Relaxed structures from a DFT study of S on C's site at the C core of the basal 30° Shockley partial in SiC (P63mc)

They can include metastable forms and reference structures, such as a clean host or a free molecule. Learned potentials proposed many of the starting structures, and made any amorphous part.

The defect in the dipole's cell (C447SSi448), relaxed in r2SCAN:
896
Lattice="19.1785 -20.1684 -0.681 18.2296 20.1684 0.7312 0 0 12.3107" pbc="T T T"
C 20.713 -0.313 0.018
Si 17.156 0.308 0.041
Si 20.823 -2.201 0.139
C 15.402 -0.333 0.101
Si 11.861 0.258 0.056
C 17.263 -17.958 0.187
Si 20.82 -17.33 0.182
C 20.873 -15.439 0.241
C 20.898 -5.354 0.245
Si 19.109 -4.732 0.234
C 19.056 -2.835 0.166
C 24.434 -2.801 0.189
Si 15.499 -2.226 0.202
Si 26.211 -2.139 0.199
C 15.547 -15.435 0.284
Si 19.105 -14.809 0.255
C 19.133 -12.913 0.288
C 24.485 -12.914 0.307
Si 15.582 -12.291 0.325
Si 20.919 -12.29 0.288
C 15.591 -10.405 0.326
C 20.929 -10.397 0.301
Si 17.369 -9.775 0.303
Si 22.711 -9.761 0.321
C 17.362 -7.881 0.287
C 22.705 -7.859 0.317
Si 15.584 -7.266 0.302
Si 20.919 -7.245 0.285
C 15.565 -5.38 0.278
Si 13.786 -4.768 0.316
Si 24.475 -4.697 0.28
C 13.75 -2.873 0.28
Si 10.245 -2.32 0.342
C 13.803 -12.905 0.365
Si 26.28 -12.306 0.357
C 10.256 -10.393 0.43
C 26.283 -10.398 0.379
Si 12.036 -9.778 0.378
Si 28.066 -9.769 0.45
C 12.032 -7.895 0.36
Si 10.252 -7.289 0.42
Si 26.284 -7.212 0.391
C 10.248 -5.416 0.425
C 26.281 -5.3 0.359
C 28.066 -7.856 0.477
Si 8.476 -4.785 0.497
Si 29.895 -4.7 0.543
C 8.484 -2.906 0.534
C 31.673 -5.351 0.596
C 29.939 -2.803 0.603
Si 4.994 -2.219 0.644
Si 8.64 0.247 0.571
C 3.217 -2.845 0.661
Si 31.753 -2.193 0.689
C 5.065 -0.331 0.735
C 31.879 -0.298 0.835
Si 3.317 0.317 0.766
Si 35.418 0.321 0.833
Si 30.142 0.343 0.91
C 8.752 2.107 0.879
C 3.4 2.206 0.853
Si 6.993 2.82 0.924
Si 5.274 5.353 0.943
C 30.201 2.241 1.025
Si 33.735 2.844 0.959
C 7.04 4.718 0.956
Si 28.481 2.97 1.144
Si 10.685 5.309 1.115
Si 32.014 5.373 1.07
C 10.69 7.217 1.116
Si 12.629 2.871 1.176
C 12.508 4.712 1.25
C 28.49 4.826 1.165
Si 26.711 5.419 1.244
C 26.708 7.297 1.235
Si 12.469 7.856 1.207
Si 28.487 7.903 1.175
C 12.465 9.754 1.217
Si 24.927 10.398 1.23
C 24.928 12.279 1.225
Si 12.472 12.922 1.249
C 25.002 2.251 1.319
C 23.186 4.752 1.327
Si 16.089 5.354 1.334
Si 21.41 5.373 1.349
C 16.056 7.247 1.289
C 21.387 7.264 1.314
Si 17.833 7.878 1.309
Si 23.156 7.897 1.288
C 17.82 9.766 1.295
C 23.15 9.776 1.268
Si 14.248 10.391 1.264
Si 19.599 10.4 1.295
C 14.253 12.291 1.283
C 19.604 12.292 1.3
Si 17.828 12.916 1.309
Si 23.158 12.909 1.271
C 17.852 14.804 1.338
C 23.173 14.791 1.3
Si 16.081 15.438 1.338
Si 21.408 15.432 1.335
Si 25.077 0.351 1.441
C 14.368 2.192 1.423
C 19.716 2.214 1.435
Si 17.933 2.838 1.435
Si 23.229 2.864 1.377
C 17.874 4.726 1.366
C 16.131 17.333 1.398
Si 17.921 17.965 1.414
C 23.346 -0.298 1.531
Si 19.816 0.319 1.542
C 17.998 19.859 1.49
C 18.066 -0.324 1.584
Si 14.465 0.291 1.612
C 19.92 -17.958 1.712
Si 18.159 -17.329 1.734
C 16.398 -2.849 1.741
C 21.733 -2.823 1.7
Si 18.157 -2.214 1.694
Si 23.505 -2.183 1.693
C 12.673 -0.375 1.711
C 18.207 -15.439 1.789
Si 16.441 -14.807 1.822
Si 21.781 -14.815 1.79
C 21.808 -12.913 1.824
Si 18.248 -12.292 1.833
Si 23.596 -12.288 1.845
C 18.258 -10.402 1.84
Si 20.038 -9.769 1.838
C 20.031 -7.872 1.826
Si 18.249 -7.256 1.819
C 18.228 -5.366 1.785
C 23.582 -5.334 1.821
Si 16.445 -4.745 1.799
Si 21.784 -4.719 1.779
C 27.207 -2.722 1.817
Si 12.838 -2.269 1.809
C 16.466 -12.914 1.854
Si 12.922 -12.278 1.915
C 12.927 -10.4 1.909
C 23.604 -10.39 1.866
Si 14.702 -9.775 1.869
Si 25.391 -9.759 1.911
C 14.695 -7.884 1.85
C 25.386 -7.846 1.919
Si 12.914 -7.274 1.887
Si 23.597 -7.231 1.861
C 12.896 -5.385 1.873
Si 11.113 -4.77 1.948
Si 27.191 -4.656 1.904
Si 9.364 -9.777 1.977
C 9.362 -7.901 1.965
Si 7.588 -7.278 2.023
Si 28.964 -7.225 2.033
C 7.596 -5.403 2.045
C 11.069 -2.84 1.957
C 28.976 -5.319 2.051
Si 5.836 -4.748 2.104
Si 7.66 -2.254 2.115
Si 29.052 -2.161 2.144
Si 32.581 -4.723 2.159
C 5.874 -2.855 2.159
C 32.631 -2.826 2.226
Si 2.346 -2.206 2.211
C 7.823 -0.36 2.19
Si 34.43 -2.201 2.264
C 2.415 -0.313 2.286
Si 0.663 0.321 2.31
Si 6.001 0.295 2.265
Si 27.637 0.549 2.349
C 34.518 -0.307 2.362
Si 32.761 0.328 2.4
C 6.068 2.165 2.416
Si 4.312 2.817 2.412
C 29.274 -0.295 2.455
C 32.841 2.218 2.494
Si 9.119 2.963 2.512
C 4.378 4.717 2.476
Si 7.951 5.279 2.546
Si 31.091 2.86 2.566
C 9.783 4.713 2.622
C 31.122 4.749 2.615
C 7.989 7.225 2.576
Si 9.776 7.841 2.648
C 27.621 2.368 2.707
Si 29.369 5.417 2.696
C 29.375 7.294 2.706
C 9.785 9.753 2.678
Si 11.565 10.39 2.746
Si 25.855 2.917 2.828
C 25.829 4.79 2.801
Si 13.409 5.333 2.811
Si 24.057 5.397 2.849
C 13.378 7.228 2.763
C 24.044 7.281 2.825
Si 15.157 7.868 2.815
Si 25.818 7.902 2.78
C 15.145 9.759 2.809
C 20.487 9.77 2.832
C 25.815 9.776 2.761
Si 16.927 10.395 2.831
Si 22.263 10.403 2.812
C 11.569 12.299 2.772
C 16.932 12.291 2.843
C 22.268 12.29 2.812
Si 15.153 12.916 2.831
Si 20.496 12.916 2.84
S 11.547 2.153 2.94
C 22.362 2.229 2.935
C 15.203 4.713 2.878
C 20.533 4.735 2.9
Si 18.754 5.362 2.898
C 18.725 7.255 2.855
Si 20.497 7.885 2.85
C 15.178 14.807 2.861
C 20.516 14.801 2.869
Si 18.748 15.437 2.886
C 18.793 17.329 2.942
C 26.057 -0.248 2.993
C 17.052 2.204 2.985
Si 15.265 2.83 2.962
Si 20.586 2.847 2.959
C 15.412 -0.336 3.145
C 20.705 -0.313 3.1
Si 17.164 0.308 3.099
Si 22.452 0.334 3.052
C 19.054 -2.835 3.246
Si 20.82 -2.201 3.219
C 17.263 -17.958 3.264
Si 20.825 -17.332 3.264
C 20.876 -15.441 3.32
Si 19.106 -14.81 3.333
C 20.897 -5.354 3.324
Si 19.108 -4.732 3.313
C 13.75 -2.88 3.344
C 24.45 -2.788 3.265
Si 15.5 -2.232 3.268
Si 26.239 -2.119 3.283
C 15.548 -15.435 3.361
C 13.803 -12.905 3.443
C 19.134 -12.913 3.367
C 24.486 -12.914 3.384
Si 15.583 -12.291 3.401
Si 20.92 -12.291 3.366
C 15.591 -10.406 3.401
C 20.929 -10.397 3.379
Si 17.369 -9.775 3.38
Si 22.711 -9.762 3.4
C 12.033 -7.896 3.438
C 17.363 -7.882 3.363
C 22.704 -7.861 3.396
Si 15.585 -7.268 3.38
Si 20.919 -7.246 3.364
C 15.567 -5.381 3.352
C 26.283 -5.3 3.435
Si 13.788 -4.773 3.391
Si 24.481 -4.691 3.357
Si 11.838 0.018 3.368
C 10.256 -10.391 3.508
C 26.283 -10.4 3.46
Si 12.036 -9.779 3.454
Si 28.067 -9.77 3.526
Si 10.252 -7.293 3.489
Si 26.284 -7.212 3.468
C 10.247 -5.421 3.497
C 28.066 -7.856 3.554
Si 8.471 -4.798 3.586
Si 29.893 -4.701 3.626
C 8.467 -2.925 3.645
Si 10.22 -2.354 3.61
C 31.672 -5.352 3.674
C 3.218 -2.844 3.733
C 29.935 -2.805 3.693
Si 4.997 -2.219 3.717
Si 31.748 -2.188 3.773
C 5.078 -0.329 3.787
Si 3.325 0.316 3.826
Si 8.598 0.267 3.833
C 31.858 -0.295 3.931
Si 35.42 0.321 3.911
C 3.409 2.203 3.938
Si 30.102 0.351 4.005
Si 7.024 2.836 3.961
Si 33.736 2.845 4.036
Si 5.283 5.352 4.04
C 8.8 2.123 4.112
C 30.203 2.239 4.109
C 7.049 4.727 4.093
Si 32.016 5.373 4.147
Si 7.104 7.859 4.108
C 10.219 -0.538 4.19
Si 28.475 2.926 4.23
C 28.485 4.802 4.246
Si 10.701 5.298 4.192
C 10.694 7.211 4.198
Si 26.713 5.414 4.322
C 26.709 7.294 4.312
Si 12.471 7.854 4.285
Si 28.487 7.904 4.253
C 12.466 9.753 4.295
C 23.151 9.776 4.346
Si 14.249 10.391 4.341
Si 24.927 10.399 4.307
C 24.929 12.281 4.302
Si 12.471 12.922 4.326
Si 23.158 12.91 4.346
C 25.001 2.26 4.393
C 12.532 4.697 4.358
C 17.874 4.724 4.446
C 23.186 4.753 4.404
Si 16.089 5.351 4.419
Si 21.41 5.374 4.426
C 16.056 7.246 4.367
C 21.386 7.265 4.391
Si 17.833 7.878 4.387
Si 23.156 7.897 4.365
C 17.82 9.765 4.373
Si 19.599 10.4 4.373
C 14.253 12.291 4.36
C 19.604 12.292 4.378
Si 17.828 12.916 4.387
C 17.852 14.804 4.416
C 23.174 14.792 4.373
Si 16.081 15.438 4.415
Si 21.409 15.433 4.411
Si 25.117 0.368 4.501
C 14.43 2.181 4.536
C 19.715 2.214 4.514
Si 17.932 2.836 4.517
Si 23.23 2.865 4.451
C 16.131 17.332 4.475
Si 17.921 17.964 4.491
C 23.367 -0.29 4.592
Si 19.807 0.318 4.623
Si 12.702 2.861 4.642
C 17.999 19.858 4.569
C 18.049 -0.322 4.666
Si 14.57 0.279 4.692
C 19.922 -17.961 4.79
Si 18.16 -17.331 4.812
C 16.388 -2.846 4.821
C 21.737 -2.821 4.775
Si 18.15 -2.213 4.773
Si 23.51 -2.175 4.766
C 12.887 -0.413 4.807
C 18.208 -15.44 4.867
Si 16.441 -14.807 4.9
Si 21.778 -14.813 4.87
C 16.466 -12.913 4.933
C 21.809 -12.913 4.903
Si 18.248 -12.292 4.911
Si 23.6 -12.293 4.924
C 18.257 -10.403 4.918
C 23.606 -10.394 4.946
Si 14.707 -9.782 4.946
Si 20.037 -9.77 4.916
C 14.707 -7.898 4.928
C 20.029 -7.872 4.904
Si 18.248 -7.256 4.897
Si 23.598 -7.231 4.937
C 18.225 -5.366 4.863
C 23.584 -5.334 4.895
Si 16.441 -4.744 4.878
Si 21.787 -4.718 4.855
C 27.198 -2.732 4.899
Si 12.891 -2.31 4.911
Si 12.923 -12.277 4.992
C 12.928 -10.399 4.986
Si 25.391 -9.76 4.989
C 9.365 -7.894 5.044
C 25.387 -7.846 4.997
Si 12.932 -7.295 4.966
C 12.931 -5.427 4.953
Si 11.155 -4.853 5.027
Si 27.189 -4.659 4.982
C 11.173 -3.024 5.033
Si 9.365 -9.774 5.056
Si 7.587 -7.281 5.104
Si 28.964 -7.227 5.111
C 7.589 -5.409 5.128
C 28.973 -5.323 5.129
Si 5.827 -4.756 5.183
Si 32.582 -4.724 5.236
C 5.843 -2.872 5.24
Si 7.598 -2.25 5.2
Si 29.023 -2.149 5.223
C 32.636 -2.829 5.302
Si 2.352 -2.207 5.289
Si 34.432 -2.201 5.34
C 7.619 -0.359 5.287
C 2.433 -0.314 5.362
C 34.524 -0.308 5.436
Si 0.67 0.318 5.387
Si 5.928 0.316 5.354
C 29.161 -0.264 5.516
Si 32.772 0.33 5.469
C 6.087 2.197 5.495
Si 4.322 2.832 5.495
C 32.844 2.219 5.571
Si 31.094 2.862 5.64
C 4.371 4.722 5.558
Si 7.988 5.314 5.624
Si 9.795 2.739 5.663
C 9.8 4.65 5.693
C 31.124 4.75 5.691
C 8.009 7.227 5.657
Si 9.791 7.849 5.727
C 27.592 2.372 5.78
Si 29.371 5.419 5.765
C 13.383 7.238 5.846
C 29.376 7.296 5.78
C 9.787 9.757 5.756
C 25.816 9.778 5.838
Si 11.568 10.393 5.823
C 11.57 12.3 5.85
C 10.257 -0.527 5.909
Si 25.84 2.928 5.903
C 25.823 4.797 5.88
Si 13.416 5.346 5.909
Si 24.054 5.4 5.927
C 18.726 7.255 5.933
C 24.043 7.284 5.902
Si 15.161 7.871 5.895
Si 20.498 7.886 5.928
Si 25.819 7.903 5.857
C 15.147 9.761 5.887
C 20.488 9.771 5.91
Si 16.928 10.396 5.909
Si 22.264 10.403 5.889
C 16.933 12.291 5.921
C 22.269 12.292 5.89
Si 15.153 12.915 5.909
Si 20.496 12.917 5.917
C 15.179 14.806 5.939
C 20.518 14.802 5.946
C 25.949 -0.286 6.049
C 11.669 2.144 5.997
C 22.367 2.229 6.012
Si 20.589 2.847 6.038
C 15.21 4.716 5.967
C 20.535 4.735 5.977
Si 18.756 5.362 5.976
Si 18.75 15.437 5.964
C 18.796 17.331 6.02
Si 22.464 0.334 6.119
Si 27.591 0.553 6.143
C 17.069 2.204 6.079
Si 15.289 2.828 6.074
C 20.713 -0.313 6.173
Si 11.881 0.25 6.238
Si 17.165 0.308 6.204
C 17.261 -17.958 6.342
Si 20.826 -17.333 6.341
C 19.056 -2.835 6.322
C 24.434 -2.8 6.344
Si 20.823 -2.201 6.295
C 15.414 -0.337 6.266
C 15.546 -15.436 6.439
C 20.875 -15.442 6.399
Si 19.106 -14.81 6.412
C 19.135 -12.914 6.445
Si 20.921 -12.291 6.444
C 17.363 -7.882 6.442
Si 20.919 -7.246 6.441
C 15.568 -5.382 6.434
C 20.899 -5.354 6.401
Si 19.109 -4.732 6.39
Si 24.475 -4.697 6.435
Si 15.504 -2.229 6.365
Si 26.211 -2.139 6.354
C 13.802 -12.905 6.521
C 24.498 -12.926 6.462
Si 15.582 -12.291 6.481
C 15.591 -10.406 6.482
C 20.929 -10.398 6.457
C 26.286 -10.402 6.537
Si 12.036 -9.779 6.534
Si 17.369 -9.775 6.458
Si 22.712 -9.763 6.477
C 12.033 -7.896 6.516
C 22.705 -7.86 6.473
Si 15.585 -7.268 6.458
Si 26.284 -7.212 6.547
C 26.281 -5.299 6.515
Si 13.788 -4.773 6.48
C 13.756 -2.881 6.454
Si 10.252 -2.329 6.505
C 10.256 -10.393 6.585
Si 28.068 -9.769 6.604
C 28.066 -7.856 6.632
Si 10.252 -7.292 6.578
C 10.249 -5.42 6.584
Si 8.477 -4.788 6.653
Si 29.895 -4.7 6.698
C 8.488 -2.909 6.691
Si 8.665 0.251 6.739
C 31.673 -5.351 6.751
C 3.218 -2.845 6.817
C 29.939 -2.802 6.759
Si 4.996 -2.218 6.801
Si 31.753 -2.193 6.844
C 5.072 -0.327 6.891
Si 3.322 0.315 6.922
C 31.878 -0.298 6.99
Si 35.417 0.321 6.988
C 3.412 2.203 7.016
Si 30.142 0.343 7.065
C 8.851 2.114 7.126
Si 7.042 2.789 7.064
Si 33.734 2.844 7.114
C 7.087 4.685 7.141
Si 5.297 5.336 7.106
C 30.2 2.241 7.18
Si 32.014 5.373 7.225
Si 7.11 7.859 7.189
Si 28.48 2.97 7.299
C 28.49 4.826 7.32
Si 10.7 5.296 7.271
C 10.694 7.211 7.276
Si 28.487 7.902 7.33
C 12.508 4.686 7.426
Si 26.711 5.419 7.399
C 16.06 7.249 7.446
C 26.708 7.296 7.39
Si 12.472 7.858 7.365
Si 23.156 7.897 7.443
C 12.465 9.756 7.373
C 23.15 9.776 7.424
Si 14.249 10.392 7.419
Si 24.927 10.398 7.386
C 14.254 12.291 7.438
C 24.929 12.279 7.381
Si 12.472 12.923 7.403
Si 23.158 12.909 7.426
C 25.002 2.251 7.474
Si 12.543 2.79 7.546
Si 23.23 2.864 7.532
C 17.879 4.727 7.526
C 23.187 4.752 7.482
Si 16.094 5.356 7.499
Si 21.411 5.373 7.504
C 21.387 7.265 7.469
Si 17.834 7.879 7.465
C 17.821 9.767 7.451
Si 19.599 10.401 7.45
C 19.604 12.293 7.456
Si 17.828 12.916 7.464
C 17.852 14.805 7.493
C 23.173 14.79 7.455
Si 16.08 15.438 7.493
Si 21.409 15.432 7.491
Si 25.078 0.351 7.596
C 14.363 2.188 7.6
C 19.723 2.214 7.595
Si 17.942 2.839 7.6
C 16.13 17.333 7.553
Si 17.92 17.964 7.568
C 17.997 19.858 7.644
C 18.071 -0.325 7.745
C 23.346 -0.298 7.687
Si 19.819 0.319 7.701
Si 23.505 -2.183 7.848
Si 14.467 0.295 7.777
C 19.917 -17.96 7.865
Si 18.157 -17.33 7.888
C 18.205 -15.44 7.944
Si 21.784 -14.817 7.945
C 18.229 -5.367 7.941
Si 21.785 -4.719 7.934
C 16.402 -2.851 7.9
C 21.733 -2.823 7.856
Si 18.159 -2.214 7.852
C 12.676 -0.359 7.873
Si 16.44 -14.807 7.977
C 16.466 -12.914 8.01
C 21.813 -12.916 7.979
Si 18.247 -12.292 7.988
Si 23.603 -12.295 8
C 18.257 -10.402 7.995
C 23.607 -10.395 8.021
Si 14.702 -9.775 8.024
Si 20.037 -9.769 7.993
C 14.695 -7.884 8.006
C 20.03 -7.872 7.981
Si 12.913 -7.274 8.044
Si 18.249 -7.256 7.975
Si 23.597 -7.231 8.016
C 12.895 -5.387 8.031
C 23.583 -5.334 7.976
Si 16.447 -4.745 7.956
C 27.207 -2.722 7.973
Si 12.834 -2.244 7.979
Si 12.922 -12.278 8.071
C 12.927 -10.4 8.064
Si 9.364 -9.777 8.133
Si 25.391 -9.76 8.066
C 9.361 -7.902 8.122
C 25.387 -7.847 8.074
Si 11.114 -4.765 8.106
Si 27.191 -4.655 8.059
C 11.072 -2.838 8.116
Si 7.588 -7.278 8.18
Si 28.964 -7.224 8.188
C 7.597 -5.402 8.202
C 28.975 -5.318 8.206
Si 5.837 -4.749 8.259
Si 32.581 -4.723 8.314
C 5.875 -2.857 8.315
Si 7.662 -2.257 8.271
Si 29.052 -2.161 8.299
C 7.825 -0.367 8.342
C 32.631 -2.826 8.382
Si 2.345 -2.207 8.366
Si 34.43 -2.202 8.419
C 2.413 -0.315 8.438
Si 6.016 0.291 8.42
C 34.517 -0.307 8.517
Si 0.661 0.319 8.463
Si 27.637 0.549 8.504
C 29.274 -0.295 8.61
Si 32.76 0.328 8.555
C 6.116 2.175 8.576
C 32.84 2.218 8.649
Si 4.332 2.819 8.568
C 4.386 4.713 8.631
Si 31.09 2.86 8.721
Si 7.993 5.305 8.703
C 8.006 7.221 8.734
Si 9.765 2.731 8.753
C 9.792 4.647 8.773
C 31.122 4.749 8.77
Si 9.789 7.848 8.803
C 9.786 9.755 8.833
C 27.621 2.368 8.862
Si 29.369 5.417 8.851
C 13.381 7.235 8.919
C 29.375 7.294 8.861
Si 25.818 7.902 8.935
C 25.815 9.776 8.917
Si 11.567 10.394 8.901
C 11.569 12.301 8.928
Si 25.855 2.917 8.983
C 15.201 4.716 9.035
C 25.829 4.79 8.957
Si 13.402 5.336 8.962
Si 24.058 5.397 9.005
C 18.727 7.257 9.012
C 24.044 7.281 8.98
Si 15.159 7.871 8.971
Si 20.499 7.886 9.006
C 15.146 9.761 8.965
C 20.488 9.771 8.988
Si 16.928 10.397 8.987
Si 22.264 10.403 8.967
C 16.933 12.292 8.998
C 22.268 12.29 8.968
Si 15.153 12.916 8.986
Si 20.496 12.916 8.995
C 15.178 14.807 9.017
C 20.516 14.801 9.024
Si 18.748 15.437 9.041
C 26.057 -0.248 9.149
C 11.608 2.133 9.06
C 17.053 2.205 9.144
C 22.366 2.229 9.092
Si 15.258 2.827 9.121
Si 20.591 2.848 9.117
C 20.536 4.736 9.056
Si 18.758 5.364 9.055
C 18.792 17.329 9.097
Si 22.454 0.334 9.208
C 15.414 -0.338 9.304
C 20.707 -0.313 9.257
Si 17.161 0.309 9.257
C 17.261 -17.958 9.418
Si 20.821 -17.332 9.413
C 19.056 -2.836 9.403
C 24.45 -2.788 9.42
Si 15.499 -2.228 9.426
Si 20.821 -2.201 9.375
Si 26.239 -2.119 9.438
C 15.547 -15.435 9.516
C 20.873 -15.441 9.471
Si 19.104 -14.81 9.486
C 19.134 -12.913 9.521
C 24.494 -12.922 9.541
Si 20.92 -12.291 9.52
C 20.929 -10.397 9.533
Si 17.368 -9.775 9.535
C 17.362 -7.881 9.518
C 22.704 -7.861 9.55
Si 15.584 -7.266 9.535
Si 20.919 -7.246 9.519
C 15.565 -5.379 9.508
C 20.898 -5.354 9.48
Si 13.786 -4.765 9.548
Si 19.109 -4.732 9.469
Si 24.481 -4.69 9.512
C 13.749 -2.872 9.501
Si 11.793 0.252 9.467
C 13.803 -12.905 9.598
Si 15.582 -12.291 9.556
C 15.591 -10.405 9.557
C 26.285 -10.401 9.613
Si 12.036 -9.778 9.61
Si 22.711 -9.763 9.554
C 12.032 -7.896 9.593
Si 10.252 -7.29 9.645
Si 26.284 -7.212 9.623
C 26.283 -5.299 9.59
C 10.256 -10.392 9.664
Si 28.068 -9.768 9.681
C 28.066 -7.855 9.708
C 10.248 -5.419 9.653
Si 8.475 -4.791 9.741
C 31.672 -5.351 9.83
Si 29.893 -4.701 9.781
C 8.474 -2.918 9.8
C 29.935 -2.804 9.849
Si 10.227 -2.317 9.76
C 3.217 -2.845 9.888
Si 4.995 -2.219 9.869
Si 31.748 -2.188 9.929
C 5.074 -0.328 9.935
Si 3.32 0.314 9.977
Si 8.587 0.265 9.987
C 31.858 -0.295 10.087
Si 35.419 0.321 10.066
C 3.406 2.203 10.082
Si 30.102 0.351 10.16
C 8.799 2.142 10.213
Si 7.014 2.806 10.16
Si 33.734 2.845 10.191
C 7.071 4.697 10.215
Si 5.288 5.343 10.189
C 10.216 -0.504 10.321
C 30.203 2.239 10.265
Si 10.693 5.301 10.346
Si 32.015 5.373 10.302
Si 7.106 7.861 10.267
Si 28.475 2.926 10.386
C 28.485 4.802 10.402
C 10.691 7.214 10.352
Si 12.471 7.858 10.437
Si 28.486 7.904 10.408
C 12.465 9.756 10.449
C 25.003 2.26 10.549
C 12.506 4.691 10.488
Si 26.713 5.414 10.477
C 16.058 7.248 10.522
C 21.387 7.265 10.547
C 26.709 7.293 10.468
Si 17.834 7.879 10.542
Si 23.157 7.897 10.521
C 17.82 9.767 10.528
C 23.151 9.776 10.501
Si 14.249 10.392 10.496
Si 19.599 10.401 10.528
Si 24.927 10.399 10.463
C 14.253 12.292 10.516
C 19.604 12.293 10.534
C 24.929 12.281 10.457
Si 12.471 12.923 10.481
Si 17.828 12.916 10.542
Si 23.158 12.909 10.501
C 23.173 14.791 10.528
Si 12.541 2.8 10.566
Si 23.232 2.865 10.608
C 17.875 4.726 10.6
C 23.187 4.753 10.56
Si 16.09 5.354 10.567
Si 21.412 5.374 10.582
C 17.852 14.804 10.572
Si 16.081 15.438 10.571
Si 21.408 15.432 10.566
C 16.131 17.332 10.63
Si 17.92 17.964 10.646
C 23.368 -0.29 10.748
Si 25.117 0.368 10.657
C 14.366 2.191 10.661
C 19.716 2.214 10.67
Si 17.934 2.837 10.668
C 17.998 19.858 10.723
C 18.049 -0.323 10.822
Si 14.543 0.295 10.831
Si 19.807 0.318 10.778
C 19.92 -17.96 10.941
C 21.738 -2.821 10.931
Si 18.151 -2.213 10.928
Si 23.51 -2.175 10.921
C 12.852 -0.37 10.925
Si 18.158 -17.33 10.965
C 18.207 -15.44 11.022
Si 21.773 -14.812 11.02
C 18.225 -5.366 11.019
Si 16.441 -4.743 11.033
Si 21.787 -4.718 11.01
C 16.389 -2.846 10.976
Si 12.875 -2.268 11.046
Si 16.441 -14.807 11.055
C 16.465 -12.913 11.087
C 21.807 -12.912 11.056
Si 12.923 -12.277 11.148
Si 18.247 -12.291 11.066
Si 23.597 -12.291 11.078
C 12.928 -10.399 11.142
C 18.257 -10.402 11.073
C 23.605 -10.392 11.098
Si 14.707 -9.781 11.102
Si 20.037 -9.769 11.07
Si 25.39 -9.759 11.143
C 14.705 -7.896 11.083
C 20.029 -7.872 11.059
Si 12.93 -7.292 11.12
Si 18.247 -7.256 11.052
Si 23.598 -7.23 11.092
C 12.928 -5.423 11.105
C 23.584 -5.334 11.05
Si 27.189 -4.659 11.138
C 27.198 -2.732 11.054
Si 9.365 -9.773 11.211
C 9.364 -7.893 11.199
C 25.387 -7.845 11.151
Si 11.153 -4.841 11.178
C 11.168 -3.01 11.182
Si 7.587 -7.279 11.258
Si 28.964 -7.226 11.267
C 7.589 -5.406 11.282
C 28.973 -5.322 11.285
Si 5.826 -4.756 11.337
Si 7.595 -2.25 11.349
Si 32.582 -4.724 11.391
C 5.84 -2.872 11.393
Si 2.351 -2.207 11.444
Si 29.023 -2.149 11.378
C 7.601 -0.36 11.435
C 32.636 -2.829 11.457
Si 34.432 -2.202 11.496
C 2.431 -0.313 11.515
Si 0.669 0.319 11.541
Si 5.912 0.313 11.509
C 34.524 -0.307 11.592
Si 32.772 0.33 11.624
C 6.058 2.194 11.648
Si 4.303 2.834 11.641
C 29.161 -0.264 11.671
C 32.845 2.219 11.726
C 4.362 4.724 11.704
Si 9.764 2.748 11.809
Si 31.095 2.862 11.795
C 31.124 4.75 11.847
Si 7.974 5.32 11.776
C 8.004 7.23 11.81
C 27.592 2.372 11.936
C 9.785 4.657 11.851
Si 29.371 5.419 11.92
C 29.376 7.295 11.935
Si 9.787 7.853 11.88
C 9.786 9.758 11.91
C 25.824 4.797 12.036
Si 13.408 5.348 12.021
C 13.38 7.239 11.993
Si 15.159 7.872 12.047
Si 25.819 7.903 12.012
C 15.146 9.761 12.042
C 25.816 9.778 11.994
Si 11.567 10.394 11.979
Si 22.264 10.404 12.045
C 11.569 12.3 12.006
C 22.269 12.292 12.045
C 10.238 -0.516 12.064
C 11.631 2.154 12.099
Si 25.84 2.928 12.058
C 15.201 4.717 12.109
C 20.535 4.735 12.133
Si 18.755 5.363 12.13
Si 24.055 5.4 12.082
C 18.726 7.256 12.089
C 24.043 7.284 12.058
Si 20.498 7.886 12.084
C 20.488 9.771 12.066
Si 16.928 10.396 12.064
C 16.933 12.291 12.076
Si 15.153 12.915 12.064
Si 20.496 12.916 12.073
C 15.179 14.806 12.094
C 20.517 14.802 12.102
Si 18.749 15.437 12.119
C 25.95 -0.286 12.205
C 17.054 2.204 12.219
C 22.367 2.229 12.168
Si 15.269 2.828 12.179
Si 20.589 2.847 12.192
C 18.796 17.331 12.175
Si 22.464 0.334 12.275
Si 27.591 0.553 12.299
